Relaxed structures from a DFT study of a free-standing 1.12 nm thick (100) film of PtSi (Pnma); 16 atomic layers, both faces Si-terminated and cut 0.96 Å above the next Pt layer

They can include metastable forms, forms that only their symmetry keeps from distorting, and reference structures, such as a clean host or a free molecule. Many lattices were held, and may come from another functional.

A film (8 Pt and 8 Si atoms), relaxed in PBEsol:
16
Lattice="3.6133 0 0 0 5.953 0 0 0 25.4" pbc="T T F"
Si 2.71 0.53 7.658
Pt 0.903 1.834 8.502
Pt 2.71 4.243 8.585
Si 0.903 5.473 9.431
Si 2.71 2.459 10.243
Pt 0.903 1.09 11.285
Pt 2.71 4.769 11.373
Si 0.903 3.416 12.248
Si 2.71 0.439 13.152
Pt 0.903 1.792 14.027
Pt 2.71 4.066 14.115
Si 0.903 5.435 15.157
Si 2.71 2.496 15.969
Pt 0.903 1.267 16.815
Pt 2.71 4.81 16.898
Si 0.903 3.506 17.742

A film (8 Pt and 8 Si atoms), relaxed in r2SCAN:
16
Lattice="3.6133 0 0 0 5.953 0 0 0 25.4" pbc="T T F"
Si 2.71 0.517 7.592
Pt 0.903 1.815 8.418
Pt 2.71 4.257 8.561
Si 0.903 5.495 9.387
Si 2.71 2.47 10.223
Pt 0.903 1.097 11.24
Pt 2.71 4.757 11.383
Si 0.903 3.404 12.24
Si 2.71 0.427 13.16
Pt 0.903 1.781 14.017
Pt 2.71 4.073 14.16
Si 0.903 5.446 15.177
Si 2.71 2.518 16.013
Pt 0.903 1.281 16.839
Pt 2.71 4.792 16.982
Si 0.903 3.494 17.808
